Relaxed point defects in FeCo7 (Fm-3m)

Each is one defect in a periodic cell, named by the atoms that it adds and removes. Nearby atoms may have rearranged, and its site needn't be the most stable one. Unless it was free, the lattice is the bulk crystal's, which may come from another functional.

One Fe vacancy (Co56Fe7, net moment 120.2 μB), relaxed in r2SCAN:
63
Lattice="7.0513 0 -7.0513 -7.0513 -7.0513 0 0 7.0513 -7.0513" pbc="T T T"
Co -1.76 -1.76 -10.578
Co 1.76 -1.76 -10.578
Co 0 0 -10.585
Co -1.76 1.76 -10.578
Co 1.76 1.76 -10.578
Co 3.526 3.526 -10.577
Co -1.76 -3.527 -8.811
Co 1.76 -3.527 -8.811
Co -3.527 -1.76 -8.811
Co 0 -1.76 -8.811
Co 3.527 -1.76 -8.811
Co -1.76 0 -8.811
Co 1.76 0 -8.811
Co -3.527 1.76 -8.811
Co 0 1.76 -8.811
Co 3.527 1.76 -8.811
Co -1.76 3.527 -8.811
Co 1.76 3.527 -8.811
Co 0 -3.534 -7.051
Co -1.76 -1.76 -7.051
Co 1.76 -1.76 -7.051
Co -3.534 0 -7.051
Fe 0 0 -7.051
Co 3.534 0 -7.051
Co 5.325 1.726 -7.051
Co -1.76 1.76 -7.051
Co 1.76 1.76 -7.051
Co 0 3.534 -7.051
Fe 3.526 3.526 -7.051
Co 1.726 5.325 -7.051
Co 0 -5.325 -5.325
Co -1.76 -3.527 -5.292
Co 1.76 -3.527 -5.292
Co -3.527 -1.76 -5.292
Co 0 -1.76 -5.291
Co 3.527 -1.76 -5.292
Co -5.325 0 -5.325
Co -1.76 0 -5.291
Co 1.76 0 -5.291
Co 5.325 0 -5.325
Co -3.527 1.76 -5.292
Co 0 1.76 -5.291
Co 3.527 1.76 -5.292
Co -1.76 3.527 -5.292
Co 1.76 3.527 -5.292
Co 0 5.325 -5.325
Co -3.526 -3.526 -3.526
Fe 0 -3.526 -3.526
Co -1.76 -1.76 -3.525
Co 1.76 -1.76 -3.525
Fe -3.526 0 -3.526
Co 0 0 -3.518
Fe 3.526 0 -3.526
Co -1.76 1.76 -3.525
Co 1.76 1.76 -3.525
Fe 0 3.526 -3.526
Co 0 -1.726 -1.726
Co -1.726 0 -1.726
Co 1.726 0 -1.726
Co 0 1.726 -1.726
Co -5.325 -5.325 0
Fe -3.526 -3.526 0
Co -1.726 -1.726 0

One Co vacancy (Co55Fe8, net moment 121.1 μB), relaxed in r2SCAN:
63
Lattice="7.0513 0 -7.0513 -7.0513 -7.0513 0 0 7.0513 -7.0513" pbc="T T T"
Co 0 -1.748 -12.334
Co -1.751 0.018 -12.328
Co 1.751 0.018 -12.328
Co 3.517 1.763 -12.34
Co 0 0.005 -10.582
Co -1.751 1.751 -10.595
Co 1.751 1.751 -10.595
Co 3.52 3.524 -10.579
Co 5.283 5.287 -10.575
Co 0 -5.282 -8.799
Co 0 -1.763 -8.814
Co -1.769 -0.002 -8.813
Co 1.769 -0.002 -8.813
Co 0 1.757 -8.829
Co 3.526 1.763 -8.814
Co -1.751 3.522 -8.821
Co 1.751 3.522 -8.821
Co 5.283 3.527 -8.815
Co 3.513 5.289 -8.814
Co -1.769 -1.762 -7.053
Co 1.769 -1.762 -7.053
Fe 0 0.001 -7.051
Co -1.76 1.761 -7.052
Co 1.76 1.761 -7.052
Fe -3.506 3.53 -7.055
Fe 3.506 3.53 -7.055
Fe 0 -7.014 -7.014
Co -1.751 -5.276 -7.033
Co 1.751 -5.276 -7.033
Co 0 -3.531 -7.046
Co -3.531 0.002 -7.05
Co 3.531 0.002 -7.05
Co 0 3.522 -7.048
Co -1.751 5.295 -7.048
Co 1.751 5.295 -7.048
Co -3.517 -5.289 -5.289
Co -1.751 -3.544 -5.301
Co 1.751 -3.544 -5.301
Co -3.526 -1.763 -5.289
Co 0 -1.778 -5.295
Co 3.526 -1.763 -5.289
Co -1.76 -0.001 -5.29
Co 1.76 -0.001 -5.29
Co 0 1.763 -5.289
Co -1.76 3.526 -5.287
Co 1.76 3.526 -5.287
Fe 0 -3.563 -3.563
Co -3.52 -3.527 -3.527
Co -5.283 -1.764 -3.524
Co -1.751 -1.769 -3.529
Co 1.751 -1.769 -3.529
Fe -3.506 -0.004 -3.522
Co 0 0.003 -3.529
Fe 3.506 -0.004 -3.522
Co -1.76 1.765 -3.525
Co 1.76 1.765 -3.525
Fe 0 3.525 -3.526
Co -3.526 -5.289 -1.763
Co -5.283 -3.524 -1.764
Co -3.513 -1.763 -1.763
Co 0 -1.763 -1.763
Co -1.751 0.004 -1.756
Co 1.751 0.004 -1.756

Cu in place of one Fe atom (Co56CuFe7, net moment 119.9 μB), relaxed in r2SCAN:
64
Lattice="7.0513 0 -7.0513 -7.0513 -7.0513 0 0 7.0513 -7.0513" pbc="T T T"
Co -1.763 -1.763 -10.574
Co 1.763 -1.763 -10.574
Co 0 0 -10.575
Co -1.763 1.763 -10.574
Co 1.763 1.763 -10.574
Co 3.526 3.526 -10.577
Co -1.763 -3.523 -8.814
Co 1.763 -3.523 -8.814
Co -3.523 -1.763 -8.814
Co 0 -1.762 -8.813
Co 3.523 -1.763 -8.814
Co -1.762 0 -8.813
Co 1.762 0 -8.813
Co -3.523 1.763 -8.814
Co 0 1.762 -8.813
Co 3.523 1.763 -8.814
Co -1.763 3.523 -8.814
Co 1.763 3.523 -8.814
Co 0 -3.523 -7.051
Co -1.762 -1.762 -7.051
Co 1.762 -1.762 -7.051
Co -3.523 0 -7.051
Fe 0 0 -7.051
Co 3.523 0 -7.051
Co -1.762 1.762 -7.051
Co 1.762 1.762 -7.051
Co 5.291 1.76 -7.051
Co 0 3.523 -7.051
Fe 3.526 3.526 -7.051
Co 1.76 5.291 -7.051
Co 0 -5.291 -5.291
Co -1.763 -3.523 -5.289
Co 1.763 -3.523 -5.289
Co -3.523 -1.763 -5.289
Co 0 -1.762 -5.29
Co 3.523 -1.763 -5.289
Co -5.291 0 -5.291
Co -1.762 0 -5.29
Co 1.762 0 -5.29
Co 5.291 0 -5.291
Co -3.523 1.763 -5.289
Co 0 1.762 -5.29
Co 3.523 1.763 -5.289
Co -1.763 3.523 -5.289
Co 1.763 3.523 -5.289
Co 0 5.291 -5.291
Co -3.526 -3.526 -3.526
Fe 0 -3.526 -3.526
Co -1.763 -1.763 -3.529
Co 1.763 -1.763 -3.529
Fe -3.526 0 -3.526
Co 0 0 -3.528
Fe 3.526 0 -3.526
Co -1.763 1.763 -3.529
Co 1.763 1.763 -3.529
Fe 0 3.526 -3.526
Co 0 -1.76 -1.76
Co -1.76 0 -1.76
Co 1.76 0 -1.76
Co 0 1.76 -1.76
Co -5.291 -5.291 0
Fe -3.526 -3.526 0
Co -1.76 -1.76 0
Cu 0 0 0

Cu in place of one Co atom (Co55CuFe8, net moment 120.8 μB), relaxed in r2SCAN:
64
Lattice="7.0513 0 -7.0513 -7.0513 -7.0513 0 0 7.0513 -7.0513" pbc="T T T"
Co 0 -1.76 -12.338
Co 3.522 1.763 -12.34
Co 5.289 3.526 -12.339
Co 5.282 7.045 -12.335
Co 0 -0.014 -10.563
Co -1.769 1.758 -10.571
Co 1.769 1.758 -10.571
Co 5.289 1.764 -10.576
Co 3.524 3.526 -10.576
Co 5.285 5.286 -10.576
Co 0 -5.286 -8.812
Co 0 -1.763 -8.814
Co -1.767 -0.002 -8.812
Co 1.767 -0.002 -8.812
Co 0 1.761 -8.817
Co 3.526 1.763 -8.814
Co -1.762 3.527 -8.812
Co 1.762 3.527 -8.812
Co 5.285 3.527 -8.817
Co 3.522 5.289 -8.814
Co 0 -3.512 -7.065
Co -1.767 -1.76 -7.053
Co 1.767 -1.76 -7.053
Co -3.527 -0.001 -7.052
Fe 0 -0.001 -7.052
Co 3.527 -0.001 -7.052
Co -1.763 1.762 -7.052
Co 1.763 1.762 -7.052
Co 5.282 1.768 -7.058
Fe -3.516 3.527 -7.053
Co 0 3.525 -7.051
Fe 3.516 3.527 -7.053
Co -1.762 5.286 -7.052
Co 1.762 5.286 -7.052
Co -3.522 -5.289 -5.289
Cu 0 -5.289 -5.289
Co -5.289 -3.525 -5.287
Co -1.769 -3.519 -5.293
Co 1.769 -3.519 -5.293
Co -3.526 -1.763 -5.289
Co 0 -1.765 -5.291
Co 3.526 -1.763 -5.289
Co -5.282 -0.006 -5.284
Co -1.763 -0.001 -5.29
Co 1.763 -0.001 -5.29
Co 0 1.763 -5.289
Co -5.289 -5.287 -3.525
Co -3.524 -3.525 -3.525
Fe 0 -3.516 -3.516
Co -5.285 -1.765 -3.524
Co -1.762 -1.76 -3.525
Co 1.762 -1.76 -3.525
Fe -3.516 -0.002 -3.524
Co 0 0.001 -3.526
Fe 3.516 -0.002 -3.524
Fe 0 3.526 -3.525
Co -3.526 -5.289 -1.763
Co -5.285 -3.524 -1.765
Co -3.522 -1.763 -1.763
Co 0 -1.763 -1.763
Co -1.762 -0.001 -1.766
Co 1.762 -0.001 -1.766
Co -5.282 -5.284 -0.006
Fe 0 -0.01 -0.01

Zn in place of one Fe atom (Co56Fe7Zn, net moment 119.1 μB), relaxed in r2SCAN:
64
Lattice="7.0513 0 -7.0513 -7.0513 -7.0513 0 0 7.0513 -7.0513" pbc="T T T"
Co -1.771 0.002 -12.326
Co 0.004 1.778 -12.326
Co 1.769 3.532 -12.336
Co 3.526 5.289 -12.337
Co -1.761 -1.763 -10.572
Fe -3.522 0.002 -10.576
Co 0.004 0.002 -10.573
Co -1.761 1.767 -10.572
Co 1.769 1.767 -10.572
Fe 0.004 3.528 -10.576
Co 3.53 3.528 -10.576
Co 1.769 5.289 -10.58
Co -1.761 -3.52 -8.815
Co -3.518 -1.763 -8.815
Co 0.004 -1.76 -8.812
Co -5.272 0.002 -8.825
Co -1.758 0.002 -8.812
Co 1.766 0.002 -8.812
Co -3.518 1.767 -8.815
Co 0.004 1.764 -8.812
Co 3.526 1.767 -8.815
Co -1.761 3.524 -8.815
Co 1.769 3.524 -8.815
Co 0.004 5.278 -8.825
Fe -3.522 -3.524 -7.05
Fe -3.522 3.528 -7.05
Co -1.771 -5.274 -7.05
Co 0.004 -3.521 -7.05
Co -5.272 -1.773 -7.05
Co -1.758 -1.76 -7.05
Co 1.766 -1.76 -7.05
Zn -7.047 0.002 -7.05
Co -3.52 0.002 -7.05
Fe 0.004 0.002 -7.05
Co 3.527 0.002 -7.05
Co -5.272 1.778 -7.05
Co -1.758 1.764 -7.05
Co 1.766 1.764 -7.05
Co 0.004 3.525 -7.05
Co -1.771 5.278 -7.05
Co -3.526 -5.284 -5.285
Co -5.283 -3.528 -5.285
Co -1.761 -3.52 -5.285
Co -7.047 -1.773 -5.275
Co -3.518 -1.763 -5.285
Co 0.004 -1.76 -5.288
Co -5.272 0.002 -5.274
Co -1.758 0.002 -5.288
Co 1.766 0.002 -5.288
Co -3.518 1.767 -5.285
Co 0.004 1.764 -5.288
Co -1.761 3.524 -5.285
Co -5.283 -5.284 -3.528
Fe -7.048 -3.524 -3.524
Co -3.522 -3.523 -3.524
Co -5.283 -1.763 -3.52
Co -1.761 -1.763 -3.528
Fe -3.522 0.002 -3.524
Co 0.004 0.002 -3.527
Co -1.761 1.767 -3.528
Co -7.047 -5.274 -1.774
Co -5.283 -3.52 -1.764
Co -3.526 -1.763 -1.763
Co -1.771 0.002 -1.774

Zn in place of one Co atom (Co55Fe8Zn, net moment 120.1 μB), relaxed in r2SCAN:
64
Lattice="7.0513 0 -7.0513 -7.0513 -7.0513 0 0 7.0513 -7.0513" pbc="T T T"
Co 0.004 -1.759 -12.336
Zn 0.004 1.765 -12.338
Co 3.52 1.765 -12.338
Co 3.53 5.291 -12.338
Co 5.275 7.034 -12.333
Fe 0.004 -3.522 -10.574
Co -1.764 -1.763 -10.573
Co -1.776 1.76 -10.556
Co 1.784 1.76 -10.555
Co 3.529 3.53 -10.573
Fe 0.004 3.551 -10.553
Co 1.768 5.295 -10.572
Co 0.004 -0.024 -10.55
Co 0.004 -5.284 -8.811
Co -1.764 -3.521 -8.815
Co -3.525 -1.761 -8.813
Co 0.004 -1.761 -8.813
Co -1.764 0 -8.81
Co 1.772 0 -8.81
Co -3.522 1.765 -8.813
Co 0.004 1.762 -8.815
Co 3.53 1.765 -8.813
Co -1.76 3.531 -8.808
Co 1.768 3.531 -8.808
Co 0.004 5.291 -8.813
Co 1.768 7.05 -8.818
Co 0.004 -3.498 -7.076
Co -1.764 -1.758 -7.052
Co 1.772 -1.758 -7.052
Co -3.522 0 -7.053
Fe 0.004 0.001 -7.051
Co 3.53 0 -7.052
Co -1.758 1.764 -7.05
Co 1.766 1.764 -7.05
Co 5.275 1.77 -7.07
Fe -3.509 3.532 -7.054
Fe 3.517 3.531 -7.053
Co -1.76 5.286 -7.053
Co 1.768 5.286 -7.053
Fe 0.004 7.031 -7.072
Co 0.004 3.527 -7.049
Co -3.512 -5.286 -5.287
Co -5.285 -3.523 -5.286
Co -1.776 -3.504 -5.292
Co 1.784 -3.503 -5.292
Co -3.522 -1.761 -5.287
Co 0.004 -1.763 -5.29
Co -5.267 -0.018 -5.282
Co -1.758 0.002 -5.288
Co 1.766 0.002 -5.288
Co 0.004 1.765 -5.287
Co -1.758 3.528 -5.286
Co -5.285 -5.285 -3.524
Co -3.521 -3.521 -3.522
Co -5.279 -1.764 -3.522
Co -1.76 -1.756 -3.521
Fe -3.509 -0.002 -3.521
Co 0.004 0.003 -3.525
Fe 3.517 -0.001 -3.521
Co -1.758 1.766 -3.524
Co -5.279 -3.521 -1.764
Co -3.519 -1.761 -1.761
Co -1.76 -0.001 -1.766
Co -5.267 -5.281 -0.019

Au in place of one Fe atom (AuCo56Fe7, net moment 119.8 μB), relaxed in r2SCAN:
64
Lattice="7.0513 0 -7.0513 -7.0513 -7.0513 0 0 7.0513 -7.0513" pbc="T T T"
Co 0 0 -10.565
Co 1.766 1.766 -10.571
Co 3.526 3.526 -10.577
Co 5.285 5.285 -10.571
Co 0 -1.764 -8.815
Co -1.764 0 -8.815
Co 1.764 0 -8.815
Co 0 1.764 -8.815
Co 3.519 1.766 -8.818
Co 1.766 3.519 -8.818
Co 5.285 3.532 -8.818
Co 3.532 5.285 -8.818
Co 0 -3.514 -7.051
Co -1.764 -1.764 -7.051
Co 1.764 -1.764 -7.051
Co -3.514 0 -7.051
Fe 0 0 -7.051
Co 3.514 0 -7.051
Co -1.764 1.764 -7.051
Co 1.764 1.764 -7.051
Co 5.248 1.804 -7.051
Co 0 3.514 -7.051
Fe 3.526 3.526 -7.051
Co 1.804 5.248 -7.051
Co -1.766 -3.519 -5.285
Co 1.766 -3.519 -5.285
Co -3.519 -1.766 -5.285
Co 0 -1.764 -5.288
Co 3.519 -1.766 -5.285
Co -1.764 0 -5.288
Co 1.764 0 -5.288
Co -3.519 1.766 -5.285
Co 0 1.764 -5.288
Co 3.519 1.766 -5.285
Co -1.766 3.519 -5.285
Co 1.766 3.519 -5.285
Co 0 -5.248 -5.248
Co -5.248 0 -5.248
Co 5.248 0 -5.248
Co 0 5.248 -5.248
Co -1.766 -5.285 -3.519
Co -3.526 -3.526 -3.526
Fe 0 -3.526 -3.526
Co -5.285 -1.766 -3.519
Co -1.766 -1.766 -3.532
Co 1.766 -1.766 -3.532
Fe -3.526 0 -3.526
Co 0 0 -3.537
Fe 3.526 0 -3.526
Co -1.766 1.766 -3.532
Co 1.766 1.766 -3.532
Fe 0 3.526 -3.526
Co -3.519 -5.285 -1.766
Co -5.285 -3.519 -1.766
Co -1.766 -3.532 -1.766
Co -3.532 -1.766 -1.766
Co 0 -1.804 -1.804
Co -1.804 0 -1.804
Co 1.804 0 -1.804
Co 0 1.804 -1.804
Co -5.248 -5.248 0
Fe -3.526 -3.526 0
Co -1.804 -1.804 0
Au 0 0 0

Au in place of one Co atom (AuCo55Fe8, net moment 120.7 μB), relaxed in r2SCAN:
64
Lattice="7.0513 0 -7.0513 -7.0513 -7.0513 0 0 7.0513 -7.0513" pbc="T T T"
Au 0.004 1.765 -12.338
Co 5.292 3.53 -12.337
Co 3.53 5.291 -12.338
Co 5.247 7.009 -12.332
Fe 0.004 -3.52 -10.572
Co 5.292 1.766 -10.573
Co 3.533 3.532 -10.571
Co 1.772 5.3 -10.571
Co 5.286 5.285 -10.57
Co 0.004 -0.048 -10.526
Co -1.805 1.758 -10.531
Co 1.813 1.758 -10.53
Fe 0.004 3.579 -10.524
Co -3.523 -1.761 -8.813
Co 0.004 -1.761 -8.813
Co -1.766 -0.003 -8.807
Co 1.774 -0.003 -8.807
Co -3.522 1.765 -8.813
Co 0.004 1.763 -8.808
Co 3.53 1.765 -8.813
Co -1.764 3.533 -8.804
Co 1.772 3.533 -8.804
Co 5.286 3.534 -8.819
Co 0.004 5.291 -8.813
Co 1.772 7.048 -8.822
Co 0.004 -3.473 -7.1
Co -1.766 -1.755 -7.056
Co 1.774 -1.755 -7.056
Co -3.518 -0.002 -7.054
Fe 0.004 -0.001 -7.053
Co 3.526 -0.002 -7.054
Co -1.759 1.764 -7.052
Co 1.767 1.764 -7.052
Co 5.247 1.772 -7.095
Fe -3.508 3.532 -7.054
Co 0.004 3.529 -7.051
Fe 3.516 3.532 -7.054
Co -1.764 5.282 -7.055
Co 1.772 5.282 -7.055
Fe 0.004 7.002 -7.101
Co -3.524 -5.286 -5.287
Co -5.284 -3.521 -5.286
Co -1.805 -3.478 -5.294
Co 1.813 -3.478 -5.294
Co -7.047 -1.766 -5.285
Co -3.522 -1.761 -5.287
Co 0.004 -1.756 -5.29
Co -5.239 -0.043 -5.28
Co -1.759 0 -5.289
Co 1.767 0 -5.289
Co -3.519 1.765 -5.287
Co 0.004 1.765 -5.287
Co -5.284 -5.285 -3.522
Co -3.525 -3.519 -3.52
Co -5.278 -1.766 -3.519
Co -1.764 -1.752 -3.519
Fe -3.508 -0.002 -3.52
Co 0.004 0.001 -3.523
Fe 3.516 -0.002 -3.52
Co -7.047 -5.284 -1.766
Co -5.278 -3.518 -1.767
Co -3.521 -1.761 -1.761
Co -1.764 -0.003 -1.77
Co -5.239 -5.28 -0.044

Ag in place of one Fe atom (AgCo56Fe7, net moment 119.7 μB), relaxed in r2SCAN:
64
Lattice="7.0513 0 -7.0513 -7.0513 -7.0513 0 0 7.0513 -7.0513" pbc="T T T"
Co 3.532 1.767 -12.336
Co 1.767 3.532 -12.336
Co 5.284 3.519 -12.336
Co 3.519 5.284 -12.336
Co 0 0 -10.575
Co 1.767 1.767 -10.57
Co 5.284 1.767 -10.584
Co 3.526 3.526 -10.577
Co 1.767 5.284 -10.584
Co 5.284 5.284 -10.57
Co 0 -1.763 -8.815
Co -1.763 0 -8.815
Co 1.763 0 -8.815
Co 0 1.763 -8.815
Co 3.519 1.767 -8.819
Co 1.767 3.519 -8.819
Co 5.284 3.532 -8.819
Co 3.532 5.284 -8.819
Co 0 -3.524 -7.051
Co -1.763 -1.763 -7.051
Co 1.763 -1.763 -7.051
Co -3.524 0 -7.051
Fe 0 0 -7.051
Co 3.524 0 -7.051
Co -1.763 1.763 -7.051
Co 1.763 1.763 -7.051
Co 5.248 1.803 -7.051
Co 0 3.524 -7.051
Fe 3.526 3.526 -7.051
Co 1.803 5.248 -7.051
Co -3.532 -5.284 -5.284
Co -5.284 -3.532 -5.284
Co -1.767 -3.519 -5.284
Co -3.519 -1.767 -5.284
Co 0 -1.763 -5.288
Co -1.763 0 -5.288
Co 1.763 0 -5.288
Co 0 1.763 -5.288
Co 0 -5.248 -5.248
Co -5.248 0 -5.248
Co 5.248 0 -5.248
Co 0 5.248 -5.248
Co -5.284 -5.284 -3.532
Co -1.767 -5.284 -3.519
Co -3.526 -3.526 -3.526
Fe 0 -3.526 -3.526
Co -5.284 -1.767 -3.519
Co -1.767 -1.767 -3.532
Fe -3.526 0 -3.526
Co 0 0 -3.527
Fe 3.526 0 -3.526
Fe 0 3.526 -3.526
Co -3.519 -5.284 -1.767
Co -5.284 -3.519 -1.767
Co -1.767 -3.532 -1.767
Co -3.532 -1.767 -1.767
Co 0 -1.803 -1.803
Co -1.803 0 -1.803
Co 1.803 0 -1.803
Co 0 1.803 -1.803
Co -5.248 -5.248 0
Fe -3.526 -3.526 0
Co -1.803 -1.803 0
Ag 0 0 0

Ag in place of one Co atom (AgCo55Fe8, net moment 120.6 μB), relaxed in r2SCAN:
64
Lattice="7.0513 0 -7.0513 -7.0513 -7.0513 0 0 7.0513 -7.0513" pbc="T T T"
Co 0 -1.756 -12.337
Co 3.517 1.763 -12.34
Co 5.289 3.528 -12.339
Co 5.244 7.007 -12.332
Fe 0 -3.523 -10.575
Co 5.289 1.764 -10.575
Co 3.528 3.53 -10.572
Co 1.767 5.297 -10.572
Co 5.281 5.282 -10.571
Co 0 -0.05 -10.527
Co -1.808 1.755 -10.533
Co 1.808 1.755 -10.533
Co 0 -5.286 -8.807
Co 0 -1.763 -8.814
Co -1.771 -0.006 -8.808
Co 1.771 -0.006 -8.808
Co 0 1.76 -8.821
Co 3.526 1.763 -8.814
Co 1.767 3.531 -8.806
Co 5.281 3.532 -8.82
Co 3.523 5.289 -8.814
Co 1.767 7.046 -8.822
Co 0 -3.476 -7.101
Co -1.771 -1.757 -7.058
Co 1.771 -1.757 -7.058
Co -3.523 -0.005 -7.056
Fe 0 -0.002 -7.054
Co 3.523 -0.005 -7.056
Co -1.763 1.762 -7.054
Co 1.763 1.762 -7.054
Co 5.244 1.771 -7.095
Fe -3.511 3.531 -7.057
Co 0 3.526 -7.051
Fe 3.511 3.531 -7.057
Co 1.767 5.28 -7.057
Co -3.517 -5.289 -5.289
Ag 0 -5.289 -5.289
Co -5.289 -3.523 -5.287
Co -1.808 -3.482 -5.296
Co 1.808 -3.482 -5.296
Co -3.526 -1.763 -5.289
Co 0 -1.77 -5.291
Co 3.526 -1.763 -5.289
Co -5.244 -0.044 -5.281
Co -1.763 -0.002 -5.29
Co 1.763 -0.002 -5.29
Co 0 1.763 -5.289
Co -5.289 -5.287 -3.523
Co -3.528 -3.521 -3.521
Fe 0 -3.478 -3.478
Co -5.281 -1.769 -3.519
Co -1.767 -1.755 -3.52
Fe -3.511 -0.005 -3.52
Co 0 0 -3.526
Fe 3.511 -0.005 -3.52
Co -3.526 -5.289 -1.763
Co -5.281 -3.519 -1.769
Co -1.767 -3.52 -1.755
Co -3.523 -1.763 -1.763
Co 0 -1.763 -1.763
Co -1.767 -0.005 -1.771
Co -5.244 -5.281 -0.044
Co -1.767 -1.771 -0.005
Fe 0 -0.048 -0.048

Ni in place of one Fe atom (Co56Fe7Ni, net moment 120.9 μB), relaxed in r2SCAN:
64
Lattice="7.0513 0 -7.0513 -7.0513 -7.0513 0 0 7.0513 -7.0513" pbc="T T T"
Co -1.741 0.002 -12.357
Co 0.004 1.747 -12.357
Co -1.756 -1.758 -10.576
Co 1.764 -1.757 -10.575
Fe -3.522 0.002 -10.576
Co 0.004 0.002 -10.564
Co -1.756 1.762 -10.575
Co 1.764 1.762 -10.576
Fe 0.004 3.528 -10.576
Co 3.53 3.528 -10.576
Co -1.756 -3.523 -8.81
Co 1.764 -3.523 -8.809
Co -3.522 -1.757 -8.81
Co 0.004 -1.759 -8.812
Co 3.53 -1.757 -8.81
Co -5.303 0.002 -8.795
Co -1.758 0.002 -8.812
Co 1.765 0.002 -8.811
Co -3.522 1.762 -8.809
Co 0.004 1.764 -8.811
Co 3.529 1.762 -8.81
Co -1.756 3.528 -8.81
Co 1.764 3.528 -8.81
Co 0.004 5.309 -8.795
Ni -7.048 0.002 -7.05
Co -5.303 1.747 -7.05
Co -1.741 5.309 -7.05
Co -1.741 -5.305 -7.05
Fe -3.522 -3.523 -7.05
Co 0.004 -3.512 -7.05
Co -1.758 -1.759 -7.05
Co 1.765 -1.759 -7.05
Co -5.303 -1.743 -7.05
Co -3.51 0.002 -7.05
Fe 0.004 0.002 -7.05
Co 3.518 0.002 -7.05
Co -1.758 1.764 -7.05
Co 1.765 1.764 -7.05
Fe -3.522 3.528 -7.05
Co 0.004 3.516 -7.05
Co -1.756 -3.523 -5.29
Co 1.764 -3.523 -5.29
Co -3.522 -1.757 -5.29
Co 0.004 -1.759 -5.288
Co 3.529 -1.757 -5.29
Co -7.048 -1.743 -5.305
Co -5.303 0.002 -5.305
Co -1.758 0.002 -5.288
Co 1.765 0.002 -5.288
Co -3.522 1.762 -5.29
Co 0.004 1.764 -5.288
Co 3.53 1.762 -5.29
Co -1.756 3.528 -5.29
Co 1.764 3.528 -5.29
Fe -7.047 -3.523 -3.524
Co -3.522 -3.523 -3.524
Co -1.756 -1.757 -3.524
Co 1.764 -1.757 -3.524
Fe -3.522 0.002 -3.524
Co 0.004 0.002 -3.536
Co -1.756 1.762 -3.524
Co 1.764 1.762 -3.524
Co -7.048 -5.304 -1.743
Co -1.741 0.002 -1.743

Ni in place of one Co atom (Co55Fe8Ni, net moment 121.7 μB), relaxed in r2SCAN:
64
Lattice="7.0513 0 -7.0513 -7.0513 -7.0513 0 0 7.0513 -7.0513" pbc="T T T"
Fe 0.003 0.005 -14.099
Co 1.762 1.766 -14.095
Co -1.755 0.009 -12.337
Co 1.762 0.008 -12.337
Ni 0.004 1.765 -12.339
Co 1.762 3.522 -12.34
Co 3.53 5.291 -12.338
Co -1.758 -1.761 -10.576
Co 0.004 0.006 -10.579
Co -1.755 1.763 -10.582
Co 1.762 1.764 -10.582
Fe 0.003 3.525 -10.578
Co 3.529 3.527 -10.577
Co -1.758 -3.524 -8.813
Co -3.524 -1.761 -8.813
Co 0.004 -1.761 -8.813
Co -1.758 0.003 -8.812
Co 1.766 0.003 -8.812
Co -3.522 1.765 -8.813
Co 0.004 1.764 -8.807
Co 3.53 1.765 -8.813
Co -1.758 3.527 -8.812
Co 1.765 3.527 -8.813
Co 0.004 5.291 -8.813
Co -1.759 1.764 -7.051
Co 1.766 1.764 -7.05
Co -1.755 -5.284 -7.043
Fe -3.526 -3.524 -7.049
Co 0.004 -3.527 -7.047
Co -5.286 -1.761 -7.049
Co -1.758 -1.76 -7.049
Co 1.766 -1.76 -7.049
Co -3.522 0.003 -7.049
Fe 0.004 0.002 -7.05
Co 3.53 0.003 -7.049
Fe -3.518 3.527 -7.049
Co 0.004 3.527 -7.05
Co -1.757 5.29 -7.049
Co -5.285 -3.523 -5.286
Co -1.755 -3.53 -5.289
Co -7.047 -1.767 -5.286
Co -3.522 -1.761 -5.287
Co 0.004 -1.755 -5.288
Co -1.759 0.002 -5.288
Co 1.766 0.002 -5.288
Co -3.515 1.765 -5.287
Co 0.004 1.765 -5.287
Co 3.523 1.765 -5.287
Co -1.759 3.528 -5.286
Fe -3.526 -7.049 -3.525
Co -5.285 -5.285 -3.524
Fe -7.048 -3.523 -3.524
Co -3.521 -3.525 -3.526
Co -5.285 -1.761 -3.525
Co -1.758 -1.76 -3.525
Co 1.765 -1.76 -3.525
Fe -3.518 0.003 -3.525
Co 0.004 0.003 -3.525
Co -1.759 1.766 -3.524
Co -5.286 -7.048 -1.762
Co -7.047 -5.286 -1.767
Co -5.285 -3.524 -1.762
Co -3.519 -1.761 -1.761
Co -1.757 0.003 -1.762
